Relaxed structures from a DFT study of a C dangling bond (backed by three Si) near the interface of SiO2 on the polar faces of 4H-SiC

They can include metastable forms and reference structures, such as a clean host or a free molecule. Learned potentials proposed many of the starting structures, and made any amorphous part.

A reaction's end (C91FH9O64Si120), relaxed in HSE06:
285
Lattice="11.0972 0 0 -0.4268 11.089 0 -0.8096 0.6209 25.9901" pbc="T T T"
C 4.043 4.632 0.521
C 3.147 7.632 0.631
C 4.93 1.622 0.677
C 0.942 5.298 0.729
C 6.126 6.871 0.714
C 8.252 9.044 0.709
C 10.831 0.126 0.784
C 7.939 1.056 0.771
C 1.876 2.381 0.767
C 9.99 3.055 0.809
C 7.011 3.894 0.806
C 9.161 6.08 0.813
C 0.166 8.298 0.817
C 5.266 9.845 0.85
C 2.32 10.555 0.753
Si 3.619 2.893 1.243
Si 2.731 5.852 1.172
Si 5.714 5.134 1.312
Si 7.024 10.343 1.307
Si 1.452 0.659 1.379
Si 6.574 2.181 1.391
Si 0.59 3.577 1.396
Si 8.717 4.328 1.406
Si -0.245 6.591 1.444
Si 7.828 7.33 1.357
Si 4.844 8.08 1.364
Si 1.882 8.825 1.353
Si 9.966 9.51 1.388
Si 3.999 11.071 1.444
Si 9.617 1.372 1.523
C 2.732 5.847 3.128
C 3.604 2.902 3.175
C 5.709 5.118 3.21
C 7.856 7.326 3.24
C 4.856 8.077 3.241
C 1.889 8.811 3.242
C 7.01 10.315 3.214
C 1.454 0.671 3.265
C 6.576 2.158 3.268
C 0.603 3.61 3.272
C 8.719 4.365 3.276
C -0.238 6.577 3.296
C 9.981 9.527 3.268
C 4.005 11.05 3.3
C 9.584 1.393 3.353
Si 2.325 4.13 3.827
Si 4.427 6.344 3.837
Si 6.151 0.437 3.889
Si 3.159 1.193 3.886
Si 0.196 1.897 3.93
Si 8.283 2.641 3.907
Si 5.29 3.394 3.86
Si 10.431 4.848 3.899
Si 7.42 5.601 3.864
Si 1.481 7.077 3.856
Si 9.565 7.809 3.894
Si 6.573 8.573 3.851
Si 3.584 9.312 3.889
Si 0.603 10.032 3.888
Si 8.709 10.754 3.914
C 2.331 4.132 5.738
C 4.439 6.348 5.737
C 6.576 8.57 5.746
C 6.157 0.422 5.772
C 3.166 1.183 5.78
C 0.189 1.901 5.802
C 8.284 2.638 5.782
C 5.298 3.387 5.756
C 10.431 4.854 5.775
C 7.429 5.602 5.753
C 1.481 7.079 5.751
C 9.571 7.812 5.774
C 3.593 9.308 5.776
C 0.609 10.035 5.781
C 8.71 10.759 5.789
Si 1.467 0.674 6.415
Si 9.567 1.401 6.393
Si 6.573 2.144 6.388
Si 3.599 2.901 6.399
Si 0.629 3.634 6.385
Si 8.716 4.368 6.379
Si 5.716 5.117 6.368
Si 2.749 5.849 6.389
Si -0.227 6.584 6.374
Si 7.853 7.333 6.369
Si 4.871 8.071 6.38
Si 1.893 8.803 6.397
Si 9.999 9.536 6.405
Si 7.003 10.282 6.407
Si 4.022 11.033 6.402
C 5.718 5.119 8.248
C -0.219 6.589 8.248
C 7.854 7.34 8.241
C 1.47 0.676 8.3
C 9.569 1.397 8.262
C 6.573 2.134 8.267
C 3.605 2.894 8.293
C 0.638 3.635 8.261
C 8.724 4.365 8.254
C 2.751 5.848 8.284
C 4.878 8.07 8.271
C 1.898 8.803 8.284
C 10.004 9.541 8.287
C 7.006 10.286 8.294
C 4.026 11.028 8.294
Si 6.985 3.865 8.839
Si 9.156 6.122 8.828
Si 7.867 0.925 8.921
Si 4.875 1.66 8.946
Si 1.902 2.408 8.93
Si 10.034 3.112 8.852
Si 4.026 4.616 8.923
Si 1.046 5.353 8.914
Si 6.157 6.838 8.892
Si 3.181 7.572 8.921
Si 0.19 8.307 8.905
Si 8.29 9.052 8.908
Si 5.301 9.791 8.927
Si 2.323 10.529 8.921
Si -0.672 11.273 8.914
C 10.05 3.099 10.71
C 6.98 3.855 10.686
C 9.16 6.128 10.673
C 7.875 0.93 10.827
C 1.904 2.417 10.832
C 4.035 4.616 10.826
C 1.049 5.349 10.82
C 6.163 6.837 10.785
C 3.19 7.574 10.823
C 0.19 8.301 10.792
C 8.292 9.052 10.798
C 5.306 9.791 10.827
C 2.324 10.53 10.805
C -0.672 11.281 10.801
C 4.876 1.658 10.87
Si 8.73 4.361 11.092
Si 1.469 0.682 11.409
Si 5.769 5.099 11.388
Si -0.26 6.567 11.398
Si 7.88 7.305 11.388
Si 1.894 8.805 11.421
Si 10.011 9.549 11.396
Si 7.018 10.286 11.441
Si 9.584 1.433 11.456
Si 6.603 2.172 11.451
Si 3.598 2.908 11.504
Si 0.601 3.629 11.459
Si 2.762 5.85 11.456
Si 4.9 8.067 11.464
Si 4.018 11.005 11.48
C 8.741 4.343 12.814
C 1.478 0.683 13.263
C 5.819 5.086 13.265
C -0.283 6.536 13.295
C 7.902 7.273 13.279
C 1.879 8.802 13.293
C 10.017 9.563 13.262
C 7.021 10.286 13.327
C 9.584 1.459 13.43
C 6.622 2.184 13.377
C 0.565 3.634 13.41
C 2.786 5.866 13.358
C 4.924 8.061 13.399
C 4.02 10.986 13.397
C 3.583 2.928 13.463
Si 10.194 4.798 13.843
Si 7.639 5.441 13.788
Si 9.598 7.818 13.84
Si 8.357 2.887 13.872
Si 4.559 6.305 13.918
Si 1.422 7.077 13.896
Si 0.619 10.052 13.883
Si 8.731 10.78 13.928
Si 6.17 0.436 13.957
Si 3.163 1.151 13.962
Si 0.228 1.88 13.988
Si 5.351 3.42 13.958
Si 2.249 4.204 14.044
Si 6.668 8.531 13.958
Si 3.561 9.22 14.027
C 8.719 4.413 15.129
H 1.262 7.147 15.344
O 4.809 6.171 15.543
O 9.547 7.946 15.468
O 0.67 10.222 15.525
O 6.056 0.46 15.569
O 2.958 1.027 15.592
O 0.441 1.668 15.644
O 5.521 3.636 15.586
O 7.004 8.561 15.586
O 3.349 8.94 15.639
O 8.739 10.516 15.556
O 2.003 4.495 15.66
Si 8.499 9.005 16.122
Si 1.533 0.547 16.218
H 8.7 4.455 16.214
Si 5.204 4.925 16.511
H 10.436 1.794 17.019
Si 6.259 0.742 17.131
Si 2.422 5.152 17.09
O 2.472 6.764 17.08
Si 3.106 8.26 17.107
O 7.476 1.787 17.287
O 3.899 4.583 17.396
O 6.294 5.293 17.637
O 8.788 8.941 17.685
O 4.93 1.418 17.777
O 4.56 8.225 17.791
O 6.159 10.392 17.803
O 1.214 11.504 17.819
O 10.057 1.567 17.879
O 2.09 9.126 18.01
Si 8.647 2.151 18.337
O 1.532 4.61 18.328
O 8.737 3.769 18.498
Si 5.631 9.089 18.616
O 8.982 6.466 18.688
Si 8.424 7.973 18.921
Si 1.513 10.325 18.921
O 6.814 8.067 19.027
Si 4.587 2.221 19.145
O 3.023 2.61 19.235
Si 5.902 5.051 19.234
O 5.517 3.493 19.381
Si 8.72 5.064 19.468
Si 1.913 3.699 19.625
O 8.25 1.407 19.718
H 4.853 5.942 19.713
O 0.132 9.984 19.68
O 4.978 9.658 19.957
O 7.25 5.231 20.116
O 2.566 10.696 20.11
O 0.557 2.99 20.15
O 4.973 1.218 20.34
O 9.098 8.559 20.253
F 2.972 7.755 20.476
O 9.815 4.832 20.629
Si 4.097 10.791 20.655
Si -0.952 9.641 20.821
O 2.456 4.612 20.88
H 2.216 7.357 20.866
Si 8.74 1.125 21.22
Si -0.488 3.567 21.254
O 9.302 10.934 21.306
O 9.583 2.423 21.693
O 1.055 6.617 21.764
O 7.405 0.93 22.125
O -0.205 8.938 22.083
Si 1.674 5.153 22.193
O 4.553 10.685 22.213
O 0.422 4.149 22.482
Si 0.183 7.552 22.79
Si 5.678 11.58 22.977
O 9.942 6.724 23.198
O 2.547 5.41 23.516
O 5.308 1.635 23.757
O 8.748 4.47 24.146
O 1.131 7.707 24.09
O 2.038 9.976 24.161
O 6.244 10.695 24.221
O 2.713 1.503 24.331
O 9.646 2.037 24.323
O 4.146 3.659 24.312
O 5.06 5.989 24.335
O 3.88 8.165 24.267
O 6.623 8.274 24.312
O 8.747 10.355 24.372
O -0.017 11.417 24.358
Si 9.543 5.862 24.499
Si 3.688 5.132 24.637
Si 4.144 2.129 24.766
Si 5.268 7.517 24.835
Si 2.374 8.524 24.754
Si 7.336 9.672 24.842
H 4.865 10.523 24.898
Si 1.501 11.297 24.879
Si 9.607 11.665 24.912
Si 8.729 3.131 25.085
O -0.155 5.627 25.321
O 7.381 2.165 25.391
O 8.536 6.796 25.369
O 4.085 10.654 25.469
H 0.99 3.009 25.662
H 6.225 4.492 25.703
H -0.662 8.877 25.712

A reaction's end (C91FH7O63Si120), relaxed in HSE06:
282
Lattice="11.0972 0 0 -0.4268 11.089 0 -0.8096 0.6209 25.9901" pbc="T T T"
C 4.049 4.635 0.512
C 3.152 7.626 0.633
C 4.939 1.624 0.664
C 0.949 5.296 0.727
C 6.135 6.871 0.711
C 8.264 9.036 0.709
C 10.843 0.119 0.783
C 7.95 1.055 0.763
C 1.883 2.379 0.765
C 10.001 3.051 0.805
C 7.018 3.893 0.803
C 9.168 6.074 0.811
C 0.175 8.292 0.819
C 2.324 10.554 0.755
C 5.28 9.833 0.861
Si 3.625 2.896 1.235
Si 2.736 5.848 1.173
Si 5.721 5.133 1.305
Si 7.049 10.338 1.296
Si 1.457 0.659 1.381
Si 6.585 2.179 1.385
Si 0.597 3.575 1.393
Si 8.726 4.324 1.403
Si -0.239 6.586 1.443
Si 7.838 7.328 1.355
Si 4.849 8.063 1.364
Si 1.887 8.82 1.354
Si 9.975 9.504 1.387
Si 4 11.073 1.427
Si 9.628 1.369 1.518
C 2.738 5.844 3.129
C 3.612 2.899 3.169
C 5.716 5.116 3.206
C 7.863 7.322 3.239
C 4.864 8.076 3.238
C 1.896 8.808 3.242
C 7.018 10.313 3.207
C 1.463 0.668 3.266
C 9.592 1.389 3.349
C 6.583 2.155 3.263
C 0.61 3.607 3.271
C 8.726 4.36 3.274
C -0.232 6.573 3.296
C 9.989 9.523 3.268
C 4.018 11.045 3.285
Si 2.332 4.127 3.826
Si 4.434 6.339 3.835
Si 6.582 8.571 3.848
Si 6.161 0.435 3.883
Si 3.168 1.189 3.879
Si 0.203 1.895 3.929
Si 8.29 2.637 3.904
Si 5.298 3.391 3.856
Si 10.437 4.844 3.898
Si 7.427 5.597 3.862
Si 1.487 7.073 3.856
Si 9.572 7.805 3.894
Si 3.591 9.309 3.885
Si 0.609 10.028 3.888
Si 8.717 10.751 3.911
C 2.337 4.127 5.737
C 4.445 6.345 5.736
C 6.582 8.567 5.743
C 6.163 0.418 5.768
C 3.174 1.178 5.775
C 0.195 1.897 5.801
C 8.29 2.634 5.78
C 5.304 3.383 5.754
C 10.437 4.85 5.775
C 7.434 5.598 5.751
C 1.487 7.075 5.751
C 9.577 7.808 5.775
C 3.599 9.306 5.773
C 0.615 10.031 5.781
C 8.716 10.755 5.788
Si 1.474 0.67 6.413
Si 9.573 1.397 6.392
Si 6.579 2.141 6.386
Si 3.605 2.897 6.397
Si 0.635 3.63 6.385
Si 8.722 4.364 6.378
Si 5.722 5.113 6.367
Si 2.755 5.845 6.388
Si -0.222 6.58 6.374
Si 7.858 7.329 6.368
Si 4.877 8.068 6.379
Si 1.899 8.799 6.397
Si 10.004 9.532 6.404
Si 7.008 10.278 6.406
Si 4.029 11.029 6.401
C 5.722 5.115 8.248
C -0.215 6.584 8.248
C 7.858 7.336 8.241
C 1.475 0.672 8.299
C 9.573 1.393 8.261
C 6.577 2.129 8.265
C 3.61 2.889 8.292
C 0.642 3.63 8.261
C 8.727 4.36 8.254
C 2.755 5.844 8.283
C 4.883 8.067 8.27
C 1.903 8.799 8.284
C 10.008 9.537 8.286
C 7.01 10.282 8.293
C 4.03 11.024 8.293
Si 6.988 3.861 8.84
Si 9.16 6.118 8.828
Si 7.871 0.921 8.921
Si 4.879 1.655 8.946
Si 1.906 2.404 8.93
Si 10.037 3.108 8.852
Si 4.03 4.611 8.922
Si 1.049 5.349 8.914
Si 6.161 6.834 8.893
Si 3.185 7.568 8.921
Si 0.195 8.303 8.905
Si 8.293 9.048 8.908
Si 5.305 9.787 8.927
Si 2.328 10.525 8.921
Si -0.668 11.268 8.913
C 10.052 3.095 10.71
C 6.982 3.85 10.687
C 9.162 6.123 10.673
C 7.878 0.925 10.828
C 1.907 2.412 10.832
C 4.037 4.611 10.826
C 1.051 5.344 10.82
C 6.165 6.833 10.786
C 3.192 7.57 10.823
C 0.193 8.297 10.793
C 8.295 9.047 10.799
C 5.308 9.786 10.828
C 2.327 10.526 10.806
C -0.669 11.276 10.801
C 4.879 1.653 10.871
Si 8.732 4.356 11.092
Si 1.472 0.677 11.41
Si 5.771 5.095 11.39
Si -0.258 6.562 11.399
Si 7.882 7.301 11.389
Si 1.896 8.801 11.422
Si 10.013 9.544 11.397
Si 7.02 10.281 11.441
Si 9.587 1.428 11.457
Si 6.605 2.166 11.454
Si 3.6 2.903 11.504
Si 0.603 3.624 11.459
Si 2.764 5.846 11.456
Si 4.901 8.062 11.467
Si 4.021 11 11.483
C 8.741 4.338 12.815
C 1.479 0.677 13.264
C 5.82 5.082 13.267
C -0.283 6.532 13.297
C 7.902 7.269 13.282
C 1.88 8.796 13.295
C 10.018 9.558 13.264
C 7.022 10.28 13.327
C 9.586 1.454 13.431
C 6.623 2.178 13.382
C 0.566 3.627 13.409
C 2.787 5.86 13.357
C 4.921 8.056 13.405
C 4.021 10.98 13.402
C 3.584 2.922 13.463
Si 10.195 4.793 13.843
Si 7.64 5.436 13.79
Si 9.598 7.814 13.845
Si 8.358 2.882 13.874
Si 4.559 6.299 13.921
Si 1.423 7.072 13.895
Si 0.619 10.046 13.885
Si 8.731 10.775 13.928
Si 6.172 0.429 13.965
Si 3.164 1.146 13.963
Si 0.23 1.873 13.99
Si 5.351 3.416 13.96
Si 2.249 4.198 14.04
Si 6.667 8.527 13.961
Si 3.558 9.216 14.035
C 8.721 4.408 15.131
H 1.263 7.141 15.343
O 4.803 6.164 15.547
O 9.543 7.943 15.474
O 0.67 10.214 15.528
O 6.068 0.434 15.58
O 2.959 1.02 15.592
O 0.445 1.66 15.647
O 5.518 3.632 15.588
O 6.998 8.562 15.589
O 8.739 10.512 15.557
O 1.998 4.488 15.655
O 3.331 8.942 15.652
Si 8.493 9.003 16.125
Si 1.536 0.539 16.222
H 8.704 4.45 16.215
Si 5.193 4.917 16.516
H 10.434 1.806 17.023
Si 6.24 0.749 17.14
Si 2.409 5.14 17.088
O 2.455 6.754 17.082
Si 3.088 8.249 17.113
O 7.475 1.774 17.295
O 3.887 4.576 17.399
O 6.279 5.28 17.648
O 4.912 1.467 17.739
O 8.762 8.95 17.691
O 4.545 8.198 17.795
O 1.23 11.483 17.822
O 10.057 1.585 17.884
O 6.085 10.41 17.865
O 2.092 9.094 18.068
Si 8.644 2.165 18.34
O 1.516 4.593 18.317
O 8.725 3.787 18.482
Si 5.59 9.076 18.643
O 8.96 6.483 18.697
Si 8.402 7.988 18.933
Si 1.493 10.315 18.946
O 6.792 8.075 19.043
Si 4.569 2.219 19.136
Si 5.894 5.038 19.245
O 3.008 2.607 19.253
O 5.496 3.487 19.41
Si 8.713 5.073 19.467
Si 1.904 3.709 19.633
O 8.246 1.443 19.727
H 4.848 5.938 19.722
O 0.093 10.006 19.678
O 4.88 9.562 19.994
O 7.241 5.226 20.122
O 0.553 2.998 20.166
O 2.53 10.659 20.162
O 4.97 1.167 20.281
O 9.066 8.584 20.262
O 9.81 4.844 20.621
Si 4.077 10.77 20.678
Si -0.986 9.671 20.832
O 2.454 4.652 20.858
Si 8.711 1.163 21.239
Si -0.488 3.59 21.268
O 9.269 10.963 21.316
O 9.575 2.452 21.711
O 1.048 6.671 21.753
O 7.359 0.979 22.114
O -0.237 8.979 22.094
Si 1.672 5.229 22.161
O 4.55 10.694 22.227
O 0.436 4.195 22.472
Si 0.176 7.582 22.768
Si 5.677 11.567 23.025
O 9.939 6.746 23.199
O 2.558 5.469 23.49
O 5.298 1.631 23.788
O 8.777 4.462 24.139
O 1.102 7.771 24.087
O 2.147 10.011 24.221
O 6.341 10.737 24.215
O 9.654 2.013 24.326
O 4.12 3.685 24.277
O 5.081 5.991 24.337
O 3.871 8.136 24.267
O 6.628 8.28 24.307
O -0.001 11.395 24.345
O 2.716 1.511 24.351
O 8.803 10.302 24.4
Si 9.556 5.867 24.49
Si 3.685 5.165 24.614
Si 4.138 2.171 24.752
Si 5.278 7.526 24.83
Si 2.375 8.516 24.756
Si 7.346 9.676 24.836
Si 1.502 11.305 24.887
Si 9.62 11.639 24.909
Si 8.746 3.124 25.077
O -0.141 5.636 25.317
O 7.387 2.178 25.389
O 8.537 6.782 25.369
F 4.257 10.555 25.448
H 0.992 3.007 25.66
H 6.234 4.493 25.699
H -0.656 8.87 25.715
